Relaxed crystal structures

AgInS2 (Pna21), relaxed in r2SCAN:
{"group": "Pna2_1", "cell": {"a": 7.049, "b": 8.297, "c": 6.744}, "sites": [["Ag", "4a", 0.0883, 0.124, 0], ["In", "4a", 0.0771, 0.6258, -0.0046], ["S", "4a", 0.0719, 0.6217, 0.3637], ["S", "4a", 0.0892, 0.1285, 0.3786]]}

NaInO2 (R-3m), relaxed in r2SCAN:
{"group": "R-3m", "cell": {"a": 3.241, "c": 16.317}, "sites": [["Na", "3a", 0, 0, 0], ["In", "3b", 0, 0, 0.5], ["O", "6c", 0, 0, 0.2381]]}

NaInS2 (R-3m), relaxed in r2SCAN:
{"group": "R-3m", "cell": {"a": 3.822, "c": 19.915}, "sites": [["Na", "3a", 0, 0, 0], ["In", "3b", 0, 0, 0.5], ["S", "6c", 0, 0, 0.24]]}

LiInSe2 (I-42d), relaxed in r2SCAN:
{"group": "I-42d", "cell": {"a": 5.992, "c": 11.733}, "sites": [["Li", "4a", 0, 0, 0], ["In", "4b", 0, 0, 0.5], ["Se", "8d", 0.2436, 0.25, 0.125]]}

LiInO2 (I41/amd), relaxed in r2SCAN:
{"group": "I4_1/amd", "origin": 2, "cell": {"a": 4.325, "c": 9.319}, "sites": [["Li", "4a", 0, 0.75, 0.125], ["In", "4b", 0, 0.25, 0.375], ["O", "8e", 0, 0.25, 0.141]]}

InO(OH) (Pmn21), relaxed in r2SCAN:
{"group": "Pmn2_1", "cell": {"a": 3.294, "b": 4.604, "c": 5.294}, "sites": [["In", "2a", 0, 0.2261, 0], ["O", "2a", 0, 0.0217, 0.3614], ["O", "2a", 0, 0.4842, 0.6377], ["H", "2a", 0, 0.3065, 0.5227]]}
